Relaxed surfaces of ClSc2C2Nb2Al (P-6m2)

Miller indices refer to the conventional cell with roughly a = 3.2 Å, c = 13.3 Å. A slab's termination, or an adsorbate's site, needn't be the most stable one. Unless it was free, the lattice is the bulk crystal's, which may come from another functional.

A (0001) slab (1 Al, 2 C, 1 Cl, 2 Nb and 2 Sc atoms), relaxed in r2SCAN with the first 3 atoms held:
8
Lattice="3.2284 0 0 -1.6142 2.7958 0 0 0 26.0729" pbc="T T F"
C 1.614 0.932 10.629
Nb 0 0 11.852
Al 0 1.864 14.037
Cl 0 0 7.638
Sc 0 1.864 9.356
Nb 0 0 16.249
C 1.614 0.932 17.443
Sc 0 1.864 18.687

A (10-10) slab (4 Al, 8 C, 4 Cl, 8 Nb and 8 Sc atoms), relaxed in r2SCAN with the first 16 atoms held:
32
Lattice="3.2284 0 0 0 13.173 0 0 0 27.0153" pbc="T T F"
Sc 0 2 11.178
Al 0 6.587 11.178
Sc 0 11.173 11.178
C 1.614 3.179 12.11
C 1.614 9.994 12.11
Cl 0 0 13.042
Nb 0 4.402 13.042
Nb 0 8.771 13.042
Sc 1.614 2 13.974
Al 1.614 6.587 13.974
Sc 1.614 11.173 13.974
C 0 3.179 14.906
C 0 9.994 14.906
Cl 1.614 0 15.838
Nb 1.614 4.402 15.838
Nb 1.614 8.771 15.838
Cl 0 0 7.179
Sc 1.614 2.024 8.363
Sc 1.614 11.149 8.363
C 0 3.223 9.237
C 0 9.95 9.237
Cl 1.614 0 10.144
Nb 1.614 4.33 10.291
Nb 1.614 8.843 10.291
Al 0 6.587 16.528
Sc 0 2.075 16.875
Sc 0 11.098 16.875
C 1.614 3.266 17.814
C 1.614 9.907 17.814
Nb 0 4.578 18.371
Nb 0 8.595 18.371
Al 1.614 6.587 19.418

A (11-22) slab (7 Al, 14 C, 7 Cl, 14 Nb and 14 Sc atoms), relaxed in r2SCAN:
56
Lattice="5.5917 0 0 0 13.5628 0 0 0 26.4901" pbc="T T F"
Sc 1.978 2.785 7.233
Cl 2.721 0.259 7.764
C 3.827 3.472 7.856
Nb 5.46 4.536 8.39
Sc 4.657 1.708 8.81
Al 1.76 6.418 8.952
C 0.952 2.854 9.184
Sc 1.889 10.356 9.198
Nb 5.437 8.301 9.406
C 3.792 9.505 9.474
Nb 2.818 3.965 9.715
Cl 0.026 12.846 9.723
Sc 1.86 1.184 10.318
Al 4.613 5.99 10.504
C 3.745 2.265 10.748
Nb 2.813 8.154 10.848
C 0.966 9.37 10.945
Nb 0.016 3.428 11.161
Sc 4.69 10.531 11.153
Cl 2.792 12.407 11.479
Al 1.778 5.631 11.834
Sc 4.674 0.694 11.986
C 0.983 1.801 12.297
Nb 0.01 7.867 12.365
Nb 2.798 3.029 12.637
C 3.763 9.076 12.609
Sc 1.879 10.173 12.819
Al 4.654 5.245 13.245
Cl 0.007 12.026 13.245
Sc 1.879 0.316 13.671
C 3.763 1.413 13.882
Nb 2.798 7.46 13.853
Nb 0.01 2.622 14.125
C 0.983 8.688 14.193
Sc 4.674 9.795 14.505
Al 1.778 4.858 14.656
Cl 2.792 11.645 15.011
Nb 0.016 7.061 15.329
Sc 4.69 13.521 15.337
C 0.966 1.119 15.545
Nb 2.813 2.335 15.642
C 3.745 8.224 15.742
Al 4.613 4.499 15.986
Sc 1.86 9.305 16.172
Nb 2.818 6.524 16.775
Cl 0.026 11.206 16.767
C 3.792 0.984 17.016
Nb 5.437 2.188 17.084
Sc 1.889 0.134 17.292
C 0.952 7.635 17.307
Al 1.76 4.071 17.538
Sc 4.657 8.781 17.68
Nb 5.46 5.953 18.1
C 3.827 7.017 18.634
Cl 2.721 10.23 18.726
Sc 1.978 7.704 19.257

A (0001) slab (2 Al, 4 C, 2 Cl, 4 Nb and 4 Sc atoms), relaxed in r2SCAN:
16
Lattice="3.2284 0 0 0 5.5917 0 0 0 28.073" pbc="T T F"
Cl 0 0.081 7.575
Sc 0 1.831 9.427
Sc 1.614 4.669 9.376
C 1.614 0.919 10.645
C 0 3.719 10.624
Nb 1.614 2.792 11.843
Nb 0 5.571 11.85
Al 0 1.854 14.03
Al 1.614 4.65 14.043
Nb 1.614 2.775 16.223
Nb 0 5.587 16.23
C 1.614 0.923 17.449
C 0 3.715 17.428
Sc 1.614 4.627 18.646
Sc 0 1.873 18.697
Cl 1.614 2.877 20.498

A (30-32) slab (12 Al, 24 C, 12 Cl, 24 Nb and 24 Sc atoms), relaxed in r2SCAN with the first 42 atoms held:
96
Lattice="3.2284 0 0 0 39.9127 0 0 0 27.8186" pbc="T T F"
C 0 15.93 11.586
C 1.614 36.112 11.618
Sc 1.614 23.975 11.784
Nb 0 30.445 11.758
Al 0 5.999 12.064
Cl 1.614 12.651 12.064
Sc 1.614 27.936 12.344
Nb 0 34.77 12.37
C 1.614 2.495 12.509
C 0 22.677 12.541
Sc 0 10.54 12.706
Nb 1.614 17.01 12.681
Al 1.614 32.477 12.987
Cl 0 39.129 12.987
Sc 0 14.501 13.267
Nb 1.614 21.336 13.293
C 0 28.973 13.432
C 1.614 9.242 13.464
Nb 0 3.576 13.603
Sc 1.614 37.018 13.629
Al 0 19.042 13.909
Cl 1.614 25.694 13.909
Sc 1.614 1.066 14.19
Nb 0 7.901 14.215
C 1.614 15.538 14.355
C 0 35.72 14.387
Nb 1.614 30.053 14.526
Sc 0 23.584 14.552
Al 1.614 5.608 14.832
Cl 0 12.26 14.832
Sc 0 27.544 15.112
Nb 1.614 34.379 15.138
C 0 2.103 15.277
C 1.614 22.285 15.309
Nb 0 16.619 15.449
Sc 1.614 10.149 15.475
Al 0 32.085 15.755
Cl 1.614 38.738 15.755
Sc 1.614 14.109 16.035
Nb 0 20.944 16.061
C 0 8.851 16.232
C 1.614 28.581 16.2
Cl 0 0.062 7.174
Sc 0 15.683 7.631
Cl 1.614 26.532 8.104
Sc 1.614 37.79 8.06
Sc 1.614 1.879 8.631
C 0 36.476 8.745
C 1.614 16.536 8.803
Cl 0 13.125 9.007
Sc 0 24.362 8.991
Sc 0 28.399 9.554
C 0 2.936 9.672
C 1.614 23.052 9.687
Nb 1.614 35.259 9.656
Sc 1.614 10.896 9.928
Nb 0 17.418 10.035
Cl 1.614 39.541 10.109
Al 0 32.916 10.299
Sc 1.614 14.912 10.429
C 0 9.595 10.613
Nb 0 21.802 10.576
C 1.614 29.414 10.597
Nb 1.614 3.885 10.87
Sc 0 37.431 10.852
Cl 0 26.113 11.044
Al 1.614 19.473 11.175
Sc 0 1.442 11.413
Nb 1.614 8.354 11.5
Nb 1.614 3.201 16.267
Al 1.614 18.67 16.441
Sc 0 36.634 16.437
Nb 1.614 7.521 16.878
Sc 0 0.753 17.067
Cl 0 25.272 17.085
C 0 15.183 17.171
Nb 0 29.694 17.215
C 1.614 35.367 17.23
Al 0 5.261 17.288
Sc 1.614 23.069 17.453
Nb 0 34.038 17.673
Cl 1.614 11.688 17.772
Nb 1.614 16.366 17.946
C 1.614 1.828 18.124
Sc 1.614 27.285 18.053
C 0 21.746 18.197
Al 1.614 31.855 18.24
Sc 0 9.692 18.316
Nb 1.614 20.374 18.549
Nb 0 3.047 18.846
C 1.614 8.309 19.029
C 0 28.383 19.11
Al 0 18.214 19.271
Nb 0 6.958 19.397
Nb 1.614 29.551 19.73
Al 1.614 4.854 20.203

A (31-40) slab (14 Al, 28 C, 14 Cl, 28 Nb and 28 Sc atoms), relaxed in r2SCAN with the first 48 atoms held:
112
Lattice="11.64 0 0 0 13.173 0 0 0 27.0484" pbc="T T F"
Cl 7.611 0 11.327
Nb 7.611 4.402 11.327
Nb 7.611 8.771 11.327
C 2.686 3.179 11.586
C 2.686 9.994 11.586
Sc 9.402 2 11.844
Al 9.402 6.587 11.844
Sc 9.402 11.173 11.844
Cl 4.477 0 12.103
Nb 4.477 4.402 12.103
Nb 4.477 8.771 12.103
C 11.192 3.179 12.361
C 11.192 9.994 12.361
Sc 6.268 2 12.62
Al 6.268 6.587 12.62
Sc 6.268 11.173 12.62
Cl 1.343 0 12.878
Nb 1.343 4.402 12.878
Nb 1.343 8.771 12.878
C 8.058 3.179 13.136
C 8.058 9.994 13.136
Sc 3.134 2 13.395
Al 3.134 6.587 13.395
Sc 3.134 11.173 13.395
Cl 9.849 0 13.653
Nb 9.849 4.402 13.653
Nb 9.849 8.771 13.653
C 4.925 3.179 13.912
C 4.925 9.994 13.912
Sc 0 2 14.17
Al 0 6.587 14.17
Sc 0 11.173 14.17
Cl 6.715 0 14.429
Nb 6.715 4.402 14.429
Nb 6.715 8.771 14.429
C 1.791 3.179 14.687
C 1.791 9.994 14.687
Sc 8.506 2 14.946
Al 8.506 6.587 14.946
Sc 8.506 11.173 14.946
Cl 3.582 0 15.204
Nb 3.582 4.402 15.204
Nb 3.582 8.771 15.204
C 10.297 3.179 15.463
C 10.297 9.994 15.463
Sc 5.372 2 15.721
Al 5.372 6.587 15.721
Sc 5.372 11.173 15.721
Cl 0.445 0 6.915
Cl 8.628 0 7.855
Sc 1.787 2.245 7.927
Sc 1.787 10.928 7.927
C 3.465 3.399 8.572
C 3.465 9.774 8.572
Sc 10.304 2.052 8.709
Sc 10.304 11.121 8.709
Cl 5.442 0 8.78
C 0.402 3.268 9.201
Nb 5.088 4.529 9.228
Nb 5.088 8.644 9.228
C 0.402 9.905 9.201
Sc 7.156 2.192 9.333
Sc 7.156 10.981 9.333
Cl 2.267 0 9.566
Al 6.855 6.587 9.791
Nb 2.146 4.407 9.927
Nb 2.146 8.766 9.927
C 8.986 3.192 9.974
C 8.986 9.981 9.974
Sc 4.044 2.002 10.205
Sc 4.044 11.171 10.205
Cl 10.757 0 10.398
Al 3.812 6.587 10.479
Nb 10.729 4.34 10.618
Nb 10.729 8.833 10.618
C 5.834 3.176 10.755
C 5.834 9.997 10.755
Sc 0.892 1.98 11.055
Sc 0.892 11.193 11.055
Al 0.774 6.587 11.152
Nb 0.428 4.392 15.892
Nb 0.428 8.781 15.892
Cl 0.55 0 16.262
C 7.157 3.155 16.3
Al 2.143 6.587 16.298
C 7.157 10.018 16.3
Sc 2.248 2.064 16.579
Sc 2.248 11.109 16.579
Nb 8.953 4.399 16.723
Nb 8.953 8.774 16.723
Al 10.647 6.587 17.009
Cl 9.031 0 17.077
C 4.044 3.236 17.078
C 4.044 9.937 17.078
Sc 10.787 2.039 17.331
Nb 5.731 4.483 17.301
Nb 5.731 8.69 17.301
Sc 10.787 11.134 17.331
Al 7.484 6.587 17.774
C 0.933 3.26 17.863
C 0.933 9.913 17.863
Cl 5.963 0 17.978
Nb 2.651 4.535 18.036
Nb 2.651 8.638 18.036
Sc 7.615 2.363 18.289
Sc 7.615 10.81 18.289
C 9.537 3.317 18.485
C 9.537 9.856 18.485
Nb 11.197 4.565 18.702
Al 4.427 6.587 18.692
Nb 11.197 8.608 18.702
Al 1.418 6.587 19.354

A (30-31) slab (11 Al, 22 C, 11 Cl, 22 Nb and 22 Sc atoms), relaxed in r2SCAN with the first 39 atoms held:
88
Lattice="3.2284 0 0 1.6142 39.6178 0 0 0 27.4499" pbc="T T F"
Nb 1.614 17.334 11.479
Al 3.228 6.307 11.633
Nb 1.614 21.692 11.787
C 3.228 36.118 11.874
Sc 3.228 10.882 11.957
Cl 1.614 26.083 12.098
Sc 3.228 14.872 12.239
C 1.614 2.843 12.322
Nb 1.614 30.474 12.409
Al 3.228 19.447 12.563
Nb 1.614 34.832 12.717
C 1.614 9.64 12.803
Sc 3.228 24.022 12.887
Cl 1.614 39.223 13.028
Sc 3.228 28.012 13.169
Nb 3.228 3.997 13.338
C 1.614 15.983 13.252
Al 3.228 32.587 13.493
Nb 3.228 8.354 13.647
C 1.614 22.78 13.733
Sc 3.228 37.162 13.816
Cl 3.228 12.746 13.957
Sc 1.614 1.535 14.099
C 1.614 29.123 14.182
Nb 3.228 17.137 14.268
Al 1.614 6.11 14.422
Nb 3.228 21.494 14.576
Sc 1.614 10.685 14.746
C 1.614 35.92 14.663
Cl 3.228 25.886 14.887
Sc 1.614 14.675 15.028
C 3.228 2.645 15.111
Nb 3.228 30.277 15.198
Al 1.614 19.25 15.352
Nb 3.228 34.635 15.506
C 3.228 9.443 15.592
Sc 1.614 23.825 15.675
Cl 3.228 39.026 15.817
Sc 1.614 27.815 15.958
Cl 3.228 0.045 7.168
Cl 3.228 13.176 8.121
Sc 3.228 37.547 8.206
Sc 1.614 1.958 8.497
C 1.614 36.283 8.98
Cl 3.228 26.293 9.094
Sc 1.614 11.067 9.152
Sc 1.614 15.12 9.442
C 3.228 3.087 9.461
C 3.228 9.804 9.934
Nb 3.228 35.133 9.973
Sc 1.614 24.188 10.112
Cl 3.228 39.435 10.129
C 3.228 16.276 10.387
Sc 1.614 28.257 10.378
Nb 1.614 4.115 10.591
Al 1.614 32.841 10.774
Nb 1.614 8.624 10.908
C 3.228 22.895 10.859
Sc 1.614 37.38 11.018
Cl 1.614 12.96 11.072
Sc 3.228 1.716 11.302
C 3.228 29.365 11.323
Nb 1.614 3.803 16.019
C 3.228 15.754 16.048
Al 1.614 32.397 16.054
Nb 1.614 8.157 16.328
C 3.228 22.625 16.584
Sc 1.614 36.877 16.709
Al 3.228 5.924 16.888
Sc 3.228 1.417 16.984
Nb 1.614 16.952 16.976
C 3.228 28.93 17.031
Nb 1.614 21.332 17.116
Cl 1.614 12.524 17.162
C 3.228 35.625 17.566
Sc 3.228 10.349 17.661
Nb 1.614 30.187 17.703
Al 3.228 19.188 17.84
C 1.614 2.568 17.963
Sc 3.228 14.603 17.987
Nb 1.614 34.277 18.024
C 1.614 9.057 18.447
Nb 3.228 3.829 18.608
Nb 3.228 7.722 18.896
Al 3.228 32.155 18.863
C 1.614 15.775 18.962
Nb 3.228 16.989 19.487
Al 1.614 5.693 19.868

A (20-21) slab (8 Al, 16 C, 8 Cl, 16 Nb and 16 Sc atoms), relaxed in r2SCAN with the first 28 atoms held:
64
Lattice="3.2284 0 0 1.6142 26.4939 0 0 0 27.8756" pbc="T T F"
Cl 1.614 12.804 11.62
C 3.228 22.841 11.748
Al 3.228 6.156 11.852
Nb 1.614 17.182 12.085
Sc 3.228 10.717 12.336
C 1.614 2.67 12.419
Nb 1.614 21.526 12.546
Sc 3.228 14.695 12.758
Cl 1.614 25.904 13.01
C 1.614 9.446 13.138
Al 3.228 19.256 13.242
Nb 3.228 3.788 13.475
Sc 3.228 23.817 13.726
C 1.614 15.769 13.809
Nb 3.228 8.132 13.936
Sc 1.614 1.3 14.148
Cl 3.228 12.509 14.401
C 1.614 22.546 14.528
Al 1.614 5.861 14.632
Nb 3.228 16.887 14.865
Sc 1.614 10.422 15.116
C 3.228 2.375 15.199
Nb 3.228 21.231 15.326
Sc 1.614 14.4 15.538
Cl 3.228 25.609 15.791
C 3.228 9.151 15.919
Al 1.614 18.961 16.022
Nb 1.614 3.493 16.255
Cl 3.228 0.053 7.171
Sc 3.228 24.395 8.134
Sc 1.614 1.919 8.565
Cl 3.228 13.138 8.616
C 1.614 23.104 8.863
C 3.228 3.014 9.567
Sc 1.614 11.012 9.56
Nb 3.228 21.921 9.816
Sc 1.614 15.045 9.974
Cl 3.228 26.216 10.121
C 3.228 9.715 10.28
Al 1.614 19.602 10.541
Nb 1.614 4.001 10.733
Sc 1.614 24.132 10.936
C 3.228 16.109 10.964
Nb 1.614 8.499 11.208
Sc 3.228 1.579 11.36
Sc 1.614 23.529 16.547
Nb 1.614 7.841 16.617
C 3.228 15.438 16.598
Sc 3.228 1.08 17.052
Al 3.228 5.594 17.129
C 3.228 22.29 17.383
Cl 1.614 12.184 17.596
Nb 1.614 16.605 17.563
Nb 1.614 20.977 17.872
Sc 3.228 9.997 18.015
C 1.614 2.171 18.103
Sc 3.228 14.227 18.498
Al 3.228 18.808 18.501
Nb 3.228 3.422 18.791
C 1.614 8.684 18.766
Nb 3.228 7.34 19.178
C 1.614 15.369 19.508
Al 1.614 5.275 20.078
Nb 3.228 16.563 20.079

A (31-41) slab (14 Al, 28 C, 14 Cl, 28 Nb and 28 Sc atoms), relaxed in r2SCAN with the first 44 atoms held:
112
Lattice="11.64 0 0 3.1339 13.1958 0 0 0 26.77" pbc="T T F"
Cl 10.745 12.968 11.32
Al 12.535 6.362 11.449
C 5.82 9.779 11.392
Nb 7.611 4.167 11.579
Sc 12.535 10.941 11.719
C 2.686 2.931 11.765
Nb 7.611 8.528 11.836
Sc 9.402 1.738 11.954
Cl 7.611 12.922 12.095
Al 9.402 6.317 12.224
C 2.686 9.733 12.166
Nb 4.477 4.121 12.353
C 11.192 2.885 12.539
Sc 9.402 10.895 12.493
Nb 4.477 8.482 12.61
Sc 6.268 1.693 12.728
C 11.192 9.688 12.94
Cl 4.477 12.877 12.869
Al 6.268 6.271 12.998
Nb 1.343 4.076 13.127
C 8.058 2.84 13.313
Sc 6.268 10.85 13.267
Nb 12.983 8.437 13.384
Sc 3.134 1.647 13.502
Cl 12.983 12.831 13.643
C 8.058 9.642 13.714
Al 3.134 6.226 13.772
Nb 9.849 4.03 13.901
Sc 3.134 10.804 14.041
C 4.925 2.794 14.088
Nb 9.849 8.391 14.158
Sc 11.64 1.602 14.276
Cl 9.849 12.786 14.417
Al 11.64 6.18 14.546
C 4.925 9.597 14.488
Nb 6.715 3.985 14.675
Sc 11.64 10.759 14.815
C 1.791 2.749 14.862
Nb 6.715 8.345 14.932
Sc 8.506 1.556 15.05
Cl 6.715 12.74 15.191
Al 8.506 6.135 15.32
C 13.431 9.551 15.262
Nb 3.582 3.939 15.45
Cl 0.398 0.084 6.92
Sc 4.886 10.962 7.799
Cl 11.737 13.182 7.866
Sc 1.805 2.18 8.056
C 6.552 9.777 8.372
Sc 13.418 11.078 8.583
Sc 10.311 1.974 8.807
C 3.495 3.297 8.755
Cl 8.555 13.119 8.774
Nb 8.177 8.643 8.941
C 3.515 9.846 9
Sc 10.276 10.952 9.219
C 12.07 3.124 9.384
Sc 7.153 2.019 9.495
Nb 5.112 4.366 9.452
Al 9.42 6.31 9.609
Cl 5.387 13.077 9.561
Nb 5.261 8.666 9.652
C 12.097 9.848 9.764
C 8.989 2.999 10.14
Al 6.819 6.456 10.108
Sc 7.167 11.063 10.093
Nb 2.178 4.225 10.161
Sc 4.044 1.815 10.331
Nb 2.216 8.689 10.358
Cl 13.885 13.023 10.393
C 8.962 9.856 10.556
Nb 10.749 4.15 10.829
Al 3.863 6.432 10.783
C 5.825 2.967 10.947
Sc 4.013 11.011 10.933
Nb 10.763 8.617 11.045
Sc 0.901 1.754 11.169
C 10.291 2.662 15.63
Nb 3.565 8.303 15.619
Sc 8.494 10.732 15.715
Al 5.307 6.105 15.872
Sc 5.367 1.529 15.988
C 10.298 9.541 16.105
Nb 12.055 3.891 16.154
Cl 3.695 12.689 16.27
Nb 12.08 8.263 16.443
C 7.175 2.674 16.475
Sc 5.372 10.586 16.455
Al 2.131 6.057 16.593
Sc 2.247 1.563 16.714
Nb 8.989 3.866 16.944
C 7.156 9.396 16.895
Nb 8.872 8.169 17.021
Cl 12.163 12.61 17.091
Sc 13.929 10.568 17.195
C 4.038 2.747 17.306
Sc 10.797 1.454 17.441
Al 10.632 6.088 17.425
Nb 5.779 4.008 17.521
C 4.064 9.301 17.659
Nb 5.775 8.018 17.768
Cl 9.04 12.666 17.918
C 0.93 2.68 18.065
Sc 10.777 10.21 18.141
Al 7.595 5.986 18.194
Nb 2.659 3.962 18.265
C 12.673 9.231 18.276
Nb 2.67 7.96 18.423
Sc 7.592 1.832 18.45
C 9.551 2.667 18.71
Nb 11.125 3.862 18.948
Al 4.467 5.911 19.001

A (10-11) slab (4 Al, 8 C, 4 Cl, 8 Nb and 8 Sc atoms), relaxed in r2SCAN with the first 12 atoms held:
32
Lattice="3.2284 0 0 1.6142 13.4664 0 0 0 25.6354" pbc="T T F"
Sc 3.228 10.156 10.933
Nb 3.228 3.146 11.35
C 1.614 8.808 11.6
Sc 1.614 0.602 11.763
Nb 3.228 7.419 12.257
Al 1.614 5.089 12.716
C 3.228 1.562 12.92
Cl 3.228 11.725 13.171
Sc 1.614 9.575 13.668
Nb 1.614 2.565 14.085
C 3.228 8.228 14.335
Sc 3.228 0.022 14.498
Cl 3.228 12.736 7.388
C 3.228 3.03 7.764
Sc 1.614 10.677 8.152
Nb 1.614 3.761 8.709
Sc 3.228 1.208 8.786
C 3.228 9.334 8.8
Nb 1.614 8.032 9.591
C 1.614 2.101 10.116
Al 3.228 5.718 10.085
Cl 1.614 12.276 10.338
Nb 1.614 6.856 14.896
Al 3.228 4.546 15.194
C 1.614 1.014 15.643
Cl 1.614 11.128 16.32
Sc 3.228 8.886 16.503
Nb 3.228 2.181 16.618
C 1.614 7.481 17.115
Nb 3.228 6.096 17.401
Sc 1.614 0.015 17.559
Al 1.614 3.943 18.062

A (10-12) slab (4 Al, 8 C, 4 Cl, 8 Nb and 8 Sc atoms), relaxed in r2SCAN with the first 14 atoms held:
32
Lattice="3.2284 0 0 0 14.3107 0 0 0 25.2751" pbc="T T F"
Sc 1.614 9.921 11.034
Cl 0 12.126 10.958
C 1.614 1.106 11.342
C 0 8.471 11.431
Al 0 4.606 11.816
Nb 1.614 6.981 11.811
Sc 1.614 13.603 12.597
Nb 0 1.868 12.678
Cl 1.614 11.033 13.531
Sc 0 8.828 13.608
C 0 0.013 13.916
C 1.614 7.378 14.005
Al 1.614 3.514 14.389
Nb 0 5.889 14.385
Sc 1.614 3.099 7.514
Cl 1.614 13.202 8.131
Sc 0 11.005 8.441
C 0 2.45 8.809
C 1.614 9.561 8.759
Al 1.614 5.717 9.245
Nb 0 8.146 9.316
Sc 0 0.478 9.885
Nb 1.614 2.98 10.243
Nb 1.614 0.804 15.184
Sc 0 12.495 15.35
Sc 1.614 7.765 16.23
Cl 0 9.822 16.252
C 1.614 13.339 16.631
Al 0 2.653 16.711
C 0 6.295 16.655
Nb 1.614 4.911 16.751
Nb 0 0.005 17.532

A (21-30) slab (10 Al, 20 C, 10 Cl, 20 Nb and 20 Sc atoms), relaxed in r2SCAN with the first 32 atoms held:
80
Lattice="8.5415 0 0 0 13.173 0 0 0 25.8195" pbc="T T F"
Sc 1.22 2 10.972
Al 1.22 6.587 10.972
Sc 1.22 11.173 10.972
C 3.051 3.179 11.325
C 3.051 9.994 11.325
Cl 4.881 0 11.677
Nb 4.881 4.402 11.677
Nb 4.881 8.771 11.677
Sc 6.711 2 12.029
Al 6.711 6.587 12.029
Sc 6.711 11.173 12.029
C 0 3.179 12.381
C 0 9.994 12.381
Cl 1.83 0 12.734
Nb 1.83 4.402 12.734
Nb 1.83 8.771 12.734
Sc 3.661 2 13.086
Al 3.661 6.587 13.086
Sc 3.661 11.173 13.086
C 5.491 3.179 13.438
C 5.491 9.994 13.438
Cl 7.321 0 13.79
Nb 7.321 4.402 13.79
Nb 7.321 8.771 13.79
Sc 0.61 2 14.143
Al 0.61 6.587 14.143
Sc 0.61 11.173 14.143
C 2.44 3.179 14.495
C 2.44 9.994 14.495
Cl 4.271 0 14.847
Nb 4.271 4.402 14.847
Nb 4.271 8.771 14.847
Cl 0.515 0 6.771
Sc 1.887 2.212 7.74
Sc 1.887 10.961 7.74
Cl 5.648 0 8.173
C 3.606 3.384 8.241
C 3.606 9.789 8.241
Sc 7.301 2.215 8.653
Sc 7.301 10.958 8.653
Nb 5.255 4.536 8.758
Nb 5.255 8.637 8.758
C 0.642 3.188 9.154
Al 7.125 6.587 9.174
C 0.642 9.985 9.154
Cl 2.503 0 9.331
Nb 2.397 4.388 9.702
Nb 2.397 8.785 9.702
Sc 4.295 1.999 9.828
Sc 4.295 11.174 9.828
Al 4.082 6.587 10.099
C 6.12 3.17 10.209
C 6.12 10.003 10.209
Cl 7.948 0 10.471
Nb 7.949 4.359 10.618
Nb 7.949 8.814 10.618
Al 6.042 6.587 14.968
Sc 6.102 1.995 15.337
Sc 6.102 11.178 15.337
C 7.935 3.165 15.624
C 7.935 10.008 15.624
Nb 1.223 4.384 15.868
Nb 1.223 8.789 15.868
Al 2.903 6.587 16.092
Cl 1.307 0 16.238
Sc 3.07 2.022 16.299
Sc 3.07 11.151 16.299
C 4.897 3.236 16.713
Nb 6.606 4.54 16.683
Nb 6.606 8.633 16.683
C 4.897 9.937 16.713
Al 8.444 6.587 17.006
Cl 6.837 0 17.366
Sc 8.526 2.424 17.596
C 1.935 3.292 17.587
C 1.935 9.881 17.587
Sc 8.526 10.749 17.596
Nb 3.593 4.519 17.7
Nb 3.593 8.654 17.7
Al 5.43 6.587 18.106

A (22-43) slab (13 Al, 26 C, 13 Cl, 26 Nb and 26 Sc atoms), relaxed in r2SCAN with the first 43 atoms held:
104
Lattice="5.5917 0 0 2.7958 26.7874 0 0 0 26.0838" pbc="T T F"
Nb 5.592 3.746 11.059
Cl 2.796 12.664 11.057
Nb 5.592 21.582 11.055
C 3.728 22.785 11.276
Sc 4.66 14.631 11.419
Al 1.864 5.894 11.454
Sc 7.456 23.945 11.49
C 6.524 15.791 11.632
Nb 5.592 8.043 11.849
Nb 2.796 16.994 11.853
Cl 5.592 25.912 11.851
C 3.728 9.245 12.07
Sc 4.66 1.092 12.213
Al 4.66 19.142 12.248
Sc 1.864 10.405 12.283
C 0.932 2.252 12.426
Nb 2.796 3.454 12.647
Cl 5.592 12.372 12.645
Nb 2.796 21.29 12.643
C 6.524 22.493 12.864
Al 4.66 5.603 13.042
Sc 1.864 14.339 13.007
Sc 4.66 23.653 13.077
C 3.728 15.499 13.22
Nb 2.796 7.751 13.437
Nb 5.592 16.702 13.441
Cl 2.796 25.62 13.439
C 6.524 8.954 13.658
Sc 1.864 0.8 13.8
Al 7.456 18.85 13.836
Sc 4.66 10.113 13.871
C 3.728 1.96 14.014
Nb 5.592 3.163 14.235
Cl 2.796 12.081 14.233
Nb 5.592 20.998 14.231
C 3.728 22.201 14.452
Al 1.864 5.311 14.629
Sc 4.66 14.048 14.594
Sc 7.456 23.361 14.665
C 6.524 15.208 14.807
Nb 5.592 7.459 15.024
Nb 2.796 16.41 15.028
Cl 5.592 25.328 15.026
Sc 1.949 2.547 7.25
C 3.794 3.319 7.78
Sc 4.676 15.961 7.966
Cl 2.7 0.107 8.094
Nb 5.432 4.442 8.168
Al 1.669 6.436 8.646
C 6.585 16.504 8.583
Sc 1.812 10.495 8.659
Nb 5.393 8.445 8.913
C 3.755 9.673 8.949
Sc 4.633 1.706 8.958
Cl 5.774 12.915 9.009
Nb 2.629 17.649 8.972
C 0.926 2.895 9.177
Al 4.437 19.66 9.419
Nb 2.801 4.049 9.557
Sc 4.659 23.866 9.557
Nb 2.63 21.74 9.717
Sc 1.845 14.922 9.771
C 6.572 22.959 9.758
C 3.739 16.083 9.98
Cl 2.815 26.231 10.046
Al 4.552 6.157 10.07
Nb 2.789 8.335 10.342
Nb 5.589 17.269 10.341
C 6.524 9.54 10.427
Sc 1.834 1.391 10.52
Sc 4.668 10.729 10.597
C 3.724 2.515 10.823
Al 7.346 19.409 10.833
C 3.726 8.69 15.261
Al 4.54 18.587 15.271
Sc 4.688 0.449 15.442
Sc 1.836 9.815 15.562
C 0.959 1.613 15.682
Nb 2.8 2.837 15.768
Nb 2.796 20.746 15.785
Cl 5.611 11.763 16.032
Al 4.555 5.025 16.053
C 6.516 21.917 16.081
C 3.768 15.027 16.324
Nb 5.42 16.239 16.37
Sc 4.669 23.122 16.367
Nb 2.804 7.158 16.526
Sc 1.858 14.11 16.519
Al 7.18 18.355 16.615
Cl 2.799 24.929 16.79
C 0.929 8.312 16.907
C 3.788 1.475 17.113
Sc 4.635 9.503 17.123
Nb 5.381 20.386 17.118
Nb 5.43 2.692 17.166
Sc 1.961 0.46 17.332
Al 1.661 4.763 17.416
C 3.74 21.533 17.524
Nb 5.435 6.773 17.923
Sc 7.437 22.517 17.943
Cl 2.702 11.107 17.978
C 3.794 7.892 18.304
Cl 5.643 24.478 18.514
Sc 1.949 8.671 18.832

A (11-20) slab (7 Al, 14 C, 7 Cl, 14 Nb and 14 Sc atoms), relaxed in r2SCAN:
56
Lattice="5.5917 0 0 0 13.173 0 0 0 24.5851" pbc="T T F"
Cl 0.267 0 6.937
Sc 1.848 2.54 7.115
Sc 1.848 10.633 7.115
C 3.769 3.364 7.529
C 3.769 9.809 7.529
Nb 5.407 4.564 7.764
Nb 5.407 8.609 7.764
Al 1.673 6.587 7.918
Cl 2.862 0 8.8
Sc 4.686 1.959 8.895
Sc 4.686 11.214 8.895
C 0.945 3.172 8.997
C 0.945 10.001 8.997
Nb 2.809 4.374 9.185
Nb 2.809 8.799 9.185
Al 4.577 6.587 9.383
Cl 0.034 0 10.566
Sc 1.88 1.933 10.587
Sc 1.88 11.24 10.587
C 3.758 3.057 10.661
Nb 0.006 4.295 10.729
Nb 0.006 8.878 10.729
C 3.758 10.116 10.661
Al 1.81 6.587 10.825
Cl 2.808 0 12.293
Sc 4.678 1.902 12.293
C 0.982 3.049 12.293
Nb 2.798 4.297 12.293
Al 4.664 6.587 12.293
Nb 2.798 8.876 12.293
C 0.982 10.124 12.293
Sc 4.678 11.271 12.293
Al 1.81 6.587 13.76
C 3.758 3.057 13.924
Nb 0.006 4.295 13.856
Nb 0.006 8.878 13.856
C 3.758 10.116 13.924
Cl 0.034 0 14.019
Sc 1.88 1.933 13.998
Sc 1.88 11.24 13.998
Al 4.577 6.587 15.202
Nb 2.809 4.374 15.401
Nb 2.809 8.799 15.401
C 0.945 3.172 15.588
C 0.945 10.001 15.588
Sc 4.686 1.959 15.69
Sc 4.686 11.214 15.69
Cl 2.862 0 15.785
Al 1.673 6.587 16.668
Nb 5.407 4.564 16.821
Nb 5.407 8.609 16.821
C 3.769 3.364 17.056
C 3.769 9.809 17.056
Sc 1.848 2.54 17.47
Sc 1.848 10.633 17.47
Cl 0.267 0 17.648
